Relaxed structures from a DFT study of a regular Hf-O bond near the interface of amorphous HfO2 on amorphous InGaZn4O7

They can include metastable forms and reference structures, such as a clean host or a free molecule. Learned potentials proposed many of the starting structures, and made any amorphous part.

A reaction's end (FGa11HHf40In11O157Zn44), relaxed in r2SCAN:
265
Lattice="11 0 0 0 11 0 0 0 26.5684" pbc="T T T"
O 4.356 8.619 0.151
O 10.965 7.018 0.52
F 9.408 0.901 0.674
O 2.957 6.458 0.665
O 6.783 8.976 0.844
In 1.512 2.433 0.931
O 9.707 9.325 0.873
Zn 7.359 7.117 1.109
Zn 0.084 10.774 1.091
O 6.207 5.553 1.309
Zn 5.855 1.76 1.424
O 1.84 9.975 1.438
O 1.32 4.419 1.509
Zn 2.832 8.359 1.464
In 7.985 10.539 1.534
O 5.128 10.944 1.519
Zn 4.451 5.999 1.962
Zn 3.308 0.012 2.222
Zn 10.192 7.849 2.172
O 0.016 1.59 2.251
O 2.731 1.846 2.526
O 5.385 3.28 2.488
Zn 5.55 9.114 2.472
O 7.676 1.363 2.591
O 8.927 4.022 2.678
Zn 6.968 4.309 2.66
Ga 9.298 2.236 2.831
O 8.45 7.171 2.772
O 4.233 7.795 2.852
Zn 1.504 5.143 3.249
O 7.059 9.848 3.54
O 3.483 5.419 3.614
O 0.145 6.487 3.648
Zn 1.081 1.845 3.836
In 3.805 3.227 3.757
O 10.275 9.146 3.913
O 4.05 10.564 4.043
In 9.08 5.631 4.109
Zn 5.901 0.251 4.303
Zn 8.231 8.603 4.392
O 1.797 3.53 4.504
O 9.945 1.832 4.609
O 7.11 4.852 4.595
Ga 3.651 7.051 4.588
O 2.216 8.349 4.578
Zn 10.153 10.906 4.732
Ga 0.426 7.941 4.768
O 5.098 2.056 5.008
O 1.312 0.265 5.132
Ga 2.789 10.017 5.193
Zn 6.44 3.336 5.481
O 8.305 7.151 5.656
O 5.085 7.377 5.693
O 10.085 4.934 5.87
Zn 1.083 4.679 5.959
Zn 9.596 3.044 6.142
Zn 6.553 6.122 6.063
O 8.922 10.368 6.136
O 2.406 6.09 6.28
O 6.055 10.844 6.344
O 0.117 7.919 6.578
Ga 1.209 1.33 6.67
Zn 4.711 1.28 6.733
Zn 5.425 8.987 6.706
O 7.793 2.418 6.775
Ga 7.722 0.492 6.939
O 5.386 4.5 6.866
O 3.338 9.469 6.904
O 0.496 2.979 6.959
In 9.492 6.556 7.319
O 2.894 1.117 7.403
Zn 10.223 9.546 7.374
Zn 3.748 5.295 7.47
Zn 2.021 7.656 7.549
O 0.133 0.279 7.734
O 7.662 5.511 7.975
O 6.378 8.343 8.334
In 6.611 3.64 8.41
O 5.257 2.006 8.484
Ga 2.692 10.449 8.47
Zn 0.673 3.881 8.741
O 10.709 5.562 8.739
O 7.719 0.263 8.757
O 3.527 6.89 8.841
O 9.429 8.373 8.762
O 2.636 4.141 8.881
O 1.495 9.072 8.851
Zn 3.352 2.35 9.188
Zn 4.659 8.362 9.419
Ga 0.259 0.923 9.462
Zn 5.77 0.539 9.615
In 6.752 6.456 9.587
O 4.223 10.251 9.599
O 2.065 0.772 9.834
O 10.691 2.595 9.824
In 7.731 9.338 9.794
O 5.366 4.89 10.024
In 10.969 8.939 10.315
Zn 8.281 1.352 10.431
O 7.384 3.116 10.409
In 3.311 5.505 10.438
O 10.121 10.875 10.401
Ga 10.285 5.917 10.466
O 6.064 7.99 10.842
O 8.434 6.122 10.881
O 4.089 2.1 11.034
O 0.543 7.105 11.089
O 6.918 10.981 11.1
Zn 5.588 3.353 11.355
O 8.944 8.861 11.504
In 3.339 10.984 11.521
Zn 8.415 4.272 11.642
O 10.414 4.555 11.73
Zn 10.764 2.633 11.78
O 1.593 9.792 11.924
O 2.286 4.595 12.061
O 3.717 6.881 12.1
Zn 2.074 7.952 12.178
Zn 9.403 10.624 12.247
O 9.084 1.601 12.304
Zn 2.748 2.672 12.38
Zn 8.296 7.383 12.547
Ga 5.177 7.945 12.543
O 4.71 9.729 12.583
Zn 6.373 10.78 12.941
O 1.024 1.822 12.963
Zn 0.564 5.458 13.064
O 5.141 4.011 13.155
O 6.536 7.029 13.42
O 3.715 0.935 13.452
O 8.172 4.109 13.568
Zn 3.487 5.135 13.585
Zn 1.043 10.863 13.677
O 6.537 1.615 13.782
O 1.381 7.126 13.782
Ga 8.267 2.277 13.871
O 9.537 6.668 13.889
O 10.201 9.978 13.881
Zn 6.469 5.087 13.982
Zn 10.736 8.128 14.33
O 7.152 9.589 14.284
O 2.947 3.21 14.388
O 10.926 4.276 14.632
Zn 4.066 10.259 14.597
Hf 4.8 2.239 14.666
O 4.501 8.223 14.747
O 2.167 9.725 14.88
Hf 1.128 2.694 14.968
O 9.309 1.536 15.195
Hf 9.269 5.256 15.341
O 3.108 5.761 15.405
Hf 2.565 7.718 15.427
Hf 8.73 10.334 15.367
Hf 6.489 7.851 15.528
O 0.975 0.862 15.596
O 7.251 5.9 15.613
O 4.744 0.698 16.02
O 5.107 3.775 16.023
O 8.45 8.356 16.119
O 8.183 3.76 16.239
O 0.627 7.948 16.165
O 7.506 0.475 16.524
O 10.231 10.009 16.622
O 1.818 3.317 16.8
Hf 1.292 10.284 16.86
O 5.359 6.575 17.015
O 5.86 9.109 17.017
Hf 3.377 4.633 17.081
O 9.794 6.029 17.127
Hf 8.702 2.063 17.239
O 2.876 8.791 17.195
Hf 6.583 4.726 17.372
Hf 10.072 8.041 17.463
Hf 5.825 0.076 17.656
O 1.933 0.699 18.083
O 10.229 3.516 18.08
Hf 4.439 7.932 18.188
O 10.145 1.036 18.297
O 2.934 6.222 18.264
O 7.231 2.895 18.35
Hf 0.898 2.309 18.503
O 4.859 4.269 18.483
O 0.293 9.408 18.657
O 7.662 5.838 18.751
O 8.722 8.684 18.917
O 7.497 0.331 18.982
O 4.712 9.887 18.968
O 5.062 1.501 19.203
O 2.29 3.795 19.219
Hf 9.544 5.113 19.183
O 0.256 6.852 19.315
Hf 9.347 10.615 19.568
O 5.607 7.413 19.815
Hf 1.83 5.684 20.047
Hf 4.157 3.234 20.073
Hf 7.184 2.001 20.325
Hf 7.634 7.667 20.267
O 8.619 3.658 20.413
Hf 1.036 8.77 20.369
O 0.629 1.999 20.518
O 2.753 7.594 20.531
Hf 4.327 10.98 20.549
O 2.367 10.304 20.558
O 10.937 4.664 20.729
O 8.966 1.136 20.852
O 8.983 6.416 20.918
O 5.866 3.44 21.093
O 3.566 5.049 21.135
O 10.85 10.355 21.071
O 3.304 1.669 21.198
O 8.314 9.522 21.293
O 6.151 0.493 21.395
Hf 10.018 2.741 21.549
Hf 4.645 7.397 21.638
Hf 1.557 0.693 21.841
O 4.679 9.444 21.885
O 6.683 7.949 22.133
O 10.908 8.02 22.069
O 1.39 5.997 22.268
Hf 10.222 5.894 22.441
O 7.751 2.506 22.667
O 5.632 5.889 22.652
Hf 6.581 9.999 22.67
O 10.831 1.208 22.945
Hf 6.524 4.116 22.94
Hf 9.831 9.877 22.866
O 1.789 3.388 23.029
O 1.637 9.756 23.024
Hf 3.037 4.816 23.12
O 10.264 3.929 23.207
O 3.502 7.256 23.334
O 8.222 5.512 23.377
Hf 1.477 7.738 23.481
O 4.625 3.516 23.634
O 8.222 10.911 23.569
O 2.289 1.056 23.799
O 8.76 8.318 23.819
O 5.656 0.62 24.149
Hf 7.071 7.089 24.113
O 10.903 6.709 24.421
Hf 0.6 2.535 24.453
O 5.994 8.894 24.475
Hf 7.506 1.511 24.576
O 10.761 9.649 24.731
Hf 3.995 1.944 24.844
Zn 9.106 4.218 24.889
O 2.426 5.692 24.867
O 7.196 3.618 24.954
Hf 1.799 10.458 25.029
O 9.472 2.051 25.068
O 5.557 6.127 25.257
O 2.131 8.435 25.285
Hf 3.866 7.174 25.483
O 3.634 0.06 25.738
O 2.382 2.955 25.658
O 10.917 4.08 25.738
Hf 9.831 8.064 25.669
O 8.184 6.922 25.891
O 0.791 0.929 26.047
H 9.584 1.653 25.971
Hf 5.495 10.179 26.057
O 7.107 0.474 26.31
O 5.137 2.601 26.318
Zn 5.911 4.415 26.277
Hf 1.108 5.548 26.442

A reaction's end (FGa11HHf40In11O157Zn44), relaxed in r2SCAN:
265
Lattice="11 0 0 0 11 0 0 0 26.5684" pbc="T T T"
Hf 1.18 5.459 0.004
O 4.303 8.623 0.241
O 10.998 6.982 0.523
O 1.856 0.034 0.552
O 3.015 6.389 0.771
In 1.604 2.159 0.924
O 6.777 8.917 0.961
O 9.779 9.373 0.969
Zn 7.338 7.055 1.15
O 6.245 5.452 1.301
Zn 5.774 1.773 1.427
O 1.353 4.203 1.532
O 5.133 10.95 1.507
Zn 0.393 10.306 1.621
In 8.047 10.474 1.576
Zn 2.953 8.17 1.736
O 10.884 1.383 2.064
Zn 4.529 5.84 2.075
Zn 10.225 7.745 2.199
Zn 3.25 10.849 2.175
O 7.799 1.406 2.289
O 5.375 3.24 2.579
Zn 5.563 9.119 2.621
O 1.809 9.389 2.574
O 2.701 1.699 2.664
O 8.969 4.028 2.698
Zn 6.997 4.238 2.681
Ga 9.346 2.25 2.775
O 8.465 7.149 2.783
O 4.434 7.615 3.014
Zn 1.495 5.03 3.259
O 0.196 6.451 3.624
O 7.154 9.921 3.576
O 3.472 5.307 3.683
Zn 1.001 1.766 3.767
In 3.764 3.113 3.829
O 10.288 9.105 3.947
O 4.18 10.38 3.988
In 9.075 5.63 4.137
Zn 5.905 0.21 4.392
O 9.993 1.797 4.539
O 1.728 3.44 4.509
Zn 8.287 8.641 4.472
O 7.12 4.798 4.615
Ga 3.722 6.902 4.71
Ga 0.517 7.92 4.726
Zn 10.212 10.867 4.763
O 2.329 8.181 4.926
O 1.361 0.219 5.129
O 5.092 1.97 5.059
Ga 2.843 9.954 5.116
Zn 6.419 3.285 5.496
O 8.304 7.131 5.662
O 10.082 4.902 5.864
O 5.098 7.268 5.862
Zn 1.073 4.61 5.974
Zn 9.609 3.007 6.119
Zn 6.596 6.055 6.122
O 8.97 10.323 6.14
O 2.417 5.942 6.357
O 6.131 10.799 6.378
O 0.112 7.85 6.539
Ga 1.242 1.316 6.648
Zn 5.44 8.956 6.745
Zn 4.724 1.159 6.794
O 7.83 2.375 6.753
O 5.396 4.413 6.888
O 3.507 9.68 6.87
Ga 7.784 0.46 6.957
O 0.47 2.937 6.968
In 9.505 6.537 7.314
O 2.895 1.208 7.447
Zn 10.311 9.5 7.37
Zn 3.784 5.224 7.537
Zn 1.967 7.533 7.543
O 0.147 0.269 7.708
O 7.665 5.487 7.967
In 6.636 3.598 8.42
O 6.418 8.329 8.362
Ga 2.723 10.45 8.446
O 5.296 1.956 8.51
Zn 0.68 3.862 8.742
O 10.73 5.551 8.726
O 1.514 9.054 8.75
O 7.773 0.251 8.771
O 9.477 8.35 8.758
O 2.633 4.126 8.93
O 3.53 6.884 8.851
Zn 3.369 2.338 9.185
Ga 0.265 0.917 9.435
Zn 4.669 8.353 9.428
Zn 5.794 0.499 9.643
In 6.748 6.443 9.582
O 4.229 10.237 9.613
O 2.062 0.734 9.832
O 10.682 2.58 9.816
In 7.781 9.319 9.788
O 5.36 4.884 10.017
In 0.029 8.944 10.296
Zn 8.299 1.357 10.418
O 7.388 3.116 10.413
Ga 10.3 5.931 10.447
O 10.149 10.857 10.386
In 3.304 5.514 10.459
O 6.069 7.978 10.85
O 8.446 6.131 10.856
O 4.081 2.106 11.035
O 0.592 7.097 11.048
O 6.956 10.963 11.109
Zn 5.583 3.357 11.355
O 8.977 8.848 11.494
In 3.327 10.994 11.518
Zn 8.428 4.287 11.619
O 10.423 4.565 11.709
Zn 10.771 2.639 11.768
O 1.588 9.782 11.902
O 2.277 4.612 12.077
O 3.724 6.883 12.122
Zn 2.09 7.956 12.178
Zn 9.4 10.624 12.219
O 9.09 1.611 12.282
Zn 2.745 2.688 12.373
Zn 8.284 7.391 12.527
Ga 5.178 7.966 12.538
O 4.703 9.746 12.571
Zn 6.357 10.805 12.935
O 1.023 1.835 12.961
Zn 0.568 5.473 13.049
O 5.138 4.036 13.148
O 3.712 0.956 13.448
O 6.535 7.057 13.42
O 8.168 4.134 13.54
Zn 3.484 5.157 13.604
Zn 1.023 10.896 13.668
O 6.524 1.644 13.757
Ga 8.255 2.3 13.831
O 1.368 7.15 13.771
O 9.534 6.694 13.865
O 10.19 10.009 13.864
Zn 6.468 5.115 13.962
Zn 10.724 8.16 14.306
O 7.127 9.613 14.278
O 2.948 3.236 14.368
O 10.92 4.303 14.617
Zn 4.06 10.292 14.593
Hf 4.792 2.271 14.664
O 4.491 8.26 14.745
O 2.152 9.771 14.864
Hf 1.133 2.738 14.965
O 9.287 1.559 15.16
Hf 9.263 5.29 15.316
Hf 8.708 10.365 15.348
O 3.078 5.799 15.421
Hf 2.552 7.759 15.41
Hf 6.479 7.882 15.522
O 0.955 0.916 15.603
O 7.24 5.933 15.595
O 4.734 0.73 16.011
O 5.075 3.815 16.016
O 0.618 7.985 16.141
O 8.436 8.386 16.103
O 8.167 3.797 16.198
O 7.493 0.503 16.515
O 10.217 10.042 16.588
O 1.829 3.359 16.789
Hf 1.281 10.33 16.846
O 5.337 6.603 16.998
O 5.853 9.138 17.027
Hf 3.365 4.699 17.115
O 9.788 6.068 17.094
Hf 8.7 2.104 17.179
O 2.866 8.826 17.182
Hf 6.567 4.755 17.34
Hf 10.068 8.079 17.438
Hf 5.803 0.111 17.659
O 10.216 3.557 18.026
O 1.919 0.728 18.096
Hf 4.436 7.972 18.173
O 10.13 1.077 18.251
O 7.197 2.89 18.282
O 2.951 6.297 18.32
Hf 0.882 2.353 18.482
O 4.86 4.312 18.48
O 0.287 9.466 18.602
O 7.637 5.877 18.698
O 8.721 8.712 18.902
O 7.452 0.317 18.972
O 4.659 9.929 18.974
Hf 9.519 5.155 19.13
O 5.048 1.536 19.194
O 2.277 3.87 19.193
O 0.265 6.918 19.26
Hf 9.328 10.664 19.519
O 5.576 7.464 19.836
Hf 4.135 3.284 20.066
Hf 1.798 5.728 20.075
Hf 7.155 2.036 20.253
O 8.58 3.705 20.313
Hf 7.613 7.736 20.26
Hf 1.008 8.821 20.314
O 0.592 2.083 20.481
Hf 4.294 0.022 20.565
O 10.903 4.752 20.675
O 2.684 7.634 20.674
O 2.346 10.32 20.698
O 8.935 1.187 20.78
O 8.914 6.443 20.895
O 10.82 10.413 21.003
O 3.263 1.729 21.127
O 5.851 3.446 21.085
O 3.559 5.081 21.156
O 8.337 9.557 21.285
O 6.136 0.534 21.365
Hf 9.949 2.811 21.511
Hf 4.654 7.447 21.674
Hf 1.504 0.801 21.85
O 10.91 8.002 21.924
O 4.658 9.494 21.937
O 6.677 8.043 22.148
O 1.365 5.972 22.301
Hf 10.176 5.983 22.417
O 7.864 2.603 22.627
O 5.705 5.943 22.669
Hf 6.582 10.12 22.7
Hf 9.861 9.846 22.788
O 10.797 1.353 22.895
Hf 6.525 4.108 22.922
O 1.809 3.337 23
O 10.281 4.05 23.121
Hf 2.996 4.815 23.134
O 1.147 9.804 23.146
O 8.232 5.536 23.415
O 3.514 7.229 23.38
Hf 1.517 7.786 23.373
O 8.307 10.938 23.534
O 4.6 3.556 23.602
O 2.479 0.904 23.681
O 8.842 8.26 23.772
O 5.776 0.772 24.068
Hf 7.045 7.122 24.077
O 10.958 6.894 24.343
Hf 0.434 2.742 24.411
O 6.076 8.955 24.507
Hf 7.712 1.559 24.617
Hf 4.085 1.889 24.723
O 7.065 3.627 24.914
Zn 9.011 4.285 24.881
O 2.463 5.615 24.966
O 10.48 9.86 24.991
O 9.436 2.307 25.093
Hf 1.919 10.527 25.124
O 2.119 8.494 25.213
O 5.545 6.213 25.292
F 0.42 0.989 25.486
H 10.054 10.595 25.45
O 3.843 10.964 25.535
O 2.241 2.761 25.617
O 10.868 4.326 25.647
Hf 3.818 7.171 25.557
Hf 9.832 7.971 25.68
O 8.178 6.939 25.911
Hf 5.589 10.121 26.148
Zn 5.836 4.405 26.239
O 7.323 0.328 26.26
O 5.019 2.594 26.348

A reaction's end (FGa11HHf40In11O157Zn44), relaxed in HSE06:
265
Lattice="11 0 0 0 11 0 0 0 26.5684" pbc="T T T"
O 4.38 8.631 0.109
O 10.977 7.019 0.51
F 9.452 0.849 0.593
O 2.971 6.476 0.63
O 6.804 8.994 0.824
In 1.51 2.456 0.917
O 9.718 9.31 0.879
Zn 7.362 7.121 1.091
Zn 0.105 10.772 1.065
O 6.198 5.559 1.296
Zn 5.873 1.776 1.414
Zn 2.842 8.384 1.387
O 1.851 9.992 1.435
O 1.349 4.441 1.49
In 8.007 10.552 1.494
O 5.121 10.962 1.49
Zn 4.436 6.003 1.933
Zn 3.31 0.043 2.219
O 0.003 1.635 2.215
Zn 10.193 7.832 2.177
Zn 5.573 9.162 2.427
O 7.715 1.381 2.499
O 2.711 1.868 2.516
O 5.368 3.281 2.498
O 8.906 4.047 2.694
Zn 6.941 4.331 2.67
Ga 9.3 2.269 2.811
O 8.444 7.167 2.772
O 4.254 7.835 2.789
Zn 1.502 5.16 3.241
O 7.065 9.879 3.531
O 3.481 5.465 3.618
In 3.786 3.238 3.749
O 0.131 6.487 3.661
Zn 1.059 1.863 3.821
O 10.278 9.142 3.933
O 4.021 10.556 4.04
In 9.053 5.637 4.122
Zn 5.856 0.213 4.347
Zn 8.225 8.592 4.357
O 1.791 3.55 4.487
Ga 3.714 7.139 4.485
O 9.935 1.838 4.579
O 7.082 4.856 4.601
O 2.22 8.335 4.612
Zn 10.134 10.911 4.732
Ga 0.423 7.929 4.787
O 5.056 2.075 5.019
O 1.308 0.285 5.134
Ga 2.768 10.024 5.205
Zn 6.401 3.35 5.51
O 8.282 7.152 5.657
O 5.074 7.409 5.668
O 10.037 4.923 5.869
Zn 1.034 4.648 5.969
Zn 9.569 3.027 6.13
Zn 6.523 6.132 6.057
O 8.917 10.419 6.152
O 2.294 6.028 6.421
O 6.039 10.857 6.36
O 0.067 7.914 6.581
Ga 1.199 1.317 6.689
Zn 4.685 1.294 6.747
Zn 5.387 8.995 6.748
O 7.767 2.424 6.784
O 5.376 4.523 6.898
O 3.349 9.524 6.907
Ga 7.696 0.508 6.958
O 0.459 2.951 6.963
In 9.463 6.542 7.316
O 2.876 1.132 7.43
Zn 10.179 9.542 7.37
Zn 3.708 5.27 7.501
Zn 1.937 7.567 7.628
O 0.168 0.234 7.757
O 7.65 5.512 8.009
In 6.593 3.652 8.43
O 6.353 8.34 8.363
O 5.258 2.013 8.494
Ga 2.676 10.433 8.482
Zn 0.658 3.879 8.747
O 10.684 5.563 8.743
O 7.705 0.251 8.767
O 9.401 8.371 8.766
O 2.62 4.119 8.938
O 3.524 6.87 8.894
O 1.501 9.037 8.873
Zn 3.342 2.33 9.208
Ga 0.266 0.902 9.474
Zn 4.641 8.35 9.461
Zn 5.753 0.527 9.613
In 6.742 6.452 9.609
O 4.208 10.242 9.614
O 10.701 2.571 9.829
In 7.711 9.333 9.804
O 2.064 0.744 9.851
O 5.37 4.884 10.047
In 10.941 8.925 10.293
Zn 8.26 1.346 10.442
O 7.376 3.112 10.413
O 10.132 10.855 10.408
In 3.325 5.485 10.466
Ga 10.265 5.917 10.468
O 8.422 6.113 10.892
O 6.064 7.974 10.861
O 4.085 2.077 11.049
O 0.503 7.117 11.095
O 6.91 10.973 11.101
Zn 5.581 3.334 11.367
O 8.924 8.855 11.496
In 3.337 10.971 11.537
Zn 8.418 4.264 11.644
O 10.414 4.551 11.72
Zn 10.759 2.624 11.781
O 1.604 9.797 11.946
O 2.293 4.596 12.081
O 3.709 6.889 12.1
Zn 2.054 7.945 12.174
Zn 9.405 10.607 12.244
O 9.079 1.594 12.306
Zn 2.753 2.67 12.395
Zn 8.29 7.378 12.552
Ga 5.167 7.941 12.558
O 4.708 9.723 12.593
Zn 6.362 10.781 12.943
O 1.026 1.83 12.97
Zn 0.548 5.456 13.072
O 5.143 4.007 13.168
O 6.527 7.03 13.435
O 3.727 0.932 13.46
O 8.173 4.101 13.572
Zn 3.485 5.124 13.605
Zn 1.04 10.855 13.684
O 6.538 1.615 13.784
O 1.377 7.127 13.789
Ga 8.265 2.272 13.87
O 9.536 6.662 13.897
O 10.191 9.976 13.885
Zn 6.479 5.083 13.989
Zn 10.731 8.124 14.338
O 7.157 9.594 14.29
O 2.952 3.199 14.405
O 10.921 4.27 14.639
Zn 4.06 10.259 14.613
Hf 4.803 2.238 14.671
O 4.496 8.219 14.757
O 2.166 9.727 14.901
Hf 1.126 2.689 14.966
O 9.295 1.537 15.199
Hf 9.27 5.256 15.354
O 3.102 5.763 15.419
Hf 2.56 7.718 15.432
Hf 8.729 10.338 15.374
Hf 6.492 7.854 15.529
O 0.965 0.863 15.596
O 7.26 5.903 15.62
O 4.753 0.704 16.026
O 5.11 3.78 16.029
O 8.456 8.359 16.118
O 8.182 3.767 16.249
O 0.626 7.955 16.171
O 7.51 0.479 16.532
O 10.231 10.009 16.623
O 1.809 3.317 16.796
Hf 1.289 10.285 16.862
O 5.376 6.583 17.017
O 5.861 9.115 17.011
Hf 3.375 4.624 17.085
O 9.802 6.035 17.14
Hf 8.703 2.067 17.244
O 2.876 8.785 17.2
Hf 6.582 4.732 17.373
Hf 10.071 8.051 17.463
Hf 5.833 0.08 17.656
O 1.933 0.704 18.074
O 10.229 3.513 18.076
Hf 4.451 7.941 18.179
O 10.148 1.042 18.294
O 2.946 6.22 18.259
O 7.239 2.905 18.355
Hf 0.901 2.311 18.493
O 4.862 4.269 18.478
O 0.286 9.42 18.656
O 7.666 5.845 18.76
O 8.724 8.692 18.915
O 7.51 0.343 18.981
O 4.724 9.89 18.962
O 5.071 1.5 19.2
O 2.306 3.798 19.196
Hf 9.536 5.101 19.186
O 0.295 6.884 19.334
Hf 9.356 10.621 19.567
O 5.62 7.428 19.809
Hf 1.852 5.693 20.031
Hf 4.164 3.233 20.065
Hf 7.193 2.003 20.326
Hf 7.647 7.663 20.256
O 8.629 3.659 20.414
Hf 1.046 8.765 20.358
O 0.642 2.003 20.508
O 2.772 7.596 20.524
Hf 4.337 10.982 20.541
O 2.381 10.301 20.554
O 10.948 4.67 20.712
O 8.98 1.143 20.846
O 9.007 6.42 20.901
O 5.871 3.442 21.084
O 3.567 5.036 21.122
O 10.862 10.353 21.066
O 3.312 1.665 21.181
O 8.331 9.524 21.29
O 6.159 0.494 21.385
Hf 10.036 2.74 21.539
Hf 4.661 7.415 21.627
Hf 1.566 0.691 21.825
O 4.7 9.451 21.879
O 6.7 7.953 22.12
O 10.923 8.026 22.067
O 1.402 6.008 22.256
Hf 10.244 5.896 22.42
O 5.636 5.897 22.634
O 7.746 2.507 22.653
Hf 6.601 10.004 22.656
O 10.853 1.224 22.931
Hf 6.534 4.127 22.924
Hf 9.845 9.87 22.859
O 1.806 3.406 23.031
O 1.64 9.765 23.014
Hf 3.054 4.83 23.105
O 10.276 3.938 23.188
O 3.51 7.264 23.316
O 8.231 5.522 23.356
Hf 1.484 7.743 23.476
O 4.636 3.531 23.625
O 8.239 10.914 23.558
O 2.306 1.069 23.778
O 8.777 8.325 23.817
O 5.675 0.631 24.139
Hf 7.093 7.099 24.099
Hf 0.623 2.545 24.44
O 10.918 6.714 24.412
O 6.016 8.904 24.453
Hf 7.524 1.518 24.555
O 10.781 9.643 24.725
Hf 4.007 1.957 24.835
O 2.439 5.713 24.847
O 7.212 3.624 24.929
Zn 9.123 4.22 24.868
O 9.488 2.067 25.047
Hf 1.817 10.472 25.002
O 5.575 6.14 25.234
O 2.152 8.45 25.268
Hf 3.886 7.186 25.45
O 3.651 0.07 25.705
O 2.399 2.962 25.654
O 10.938 4.086 25.725
Hf 9.847 8.067 25.665
H 9.604 1.645 25.935
O 8.2 6.927 25.878
O 0.823 0.943 26.023
Hf 5.513 10.198 26.031
O 7.121 0.48 26.285
O 5.153 2.611 26.303
Zn 5.926 4.425 26.25
Hf 1.123 5.558 26.42
